Relaxed crystal structures

Y5Bi3 (I4/mmm), relaxed in r2SCAN+rVV10:
{"group": "I4/mmm", "cell": {"a": 4.51, "c": 23.668}, "sites": [["Y", "2a", 0, 0, 0], ["Y", "4d", 0, 0.5, 0.25], ["Y", "4e", 0, 0, 0.3736], ["Bi", "2b", 0, 0, 0.5], ["Bi", "4e", 0, 0, 0.1442]]}

Ti3Bi (P4/mmm), relaxed in r2SCAN+rVV10:
{"group": "P4/mmm", "cell": {"a": 4.264, "c": 4.119}, "sites": [["Ti", "1a", 0, 0, 0], ["Ti", "2e", 0, 0.5, 0.5], ["Bi", "1c", 0.5, 0.5, 0]]}
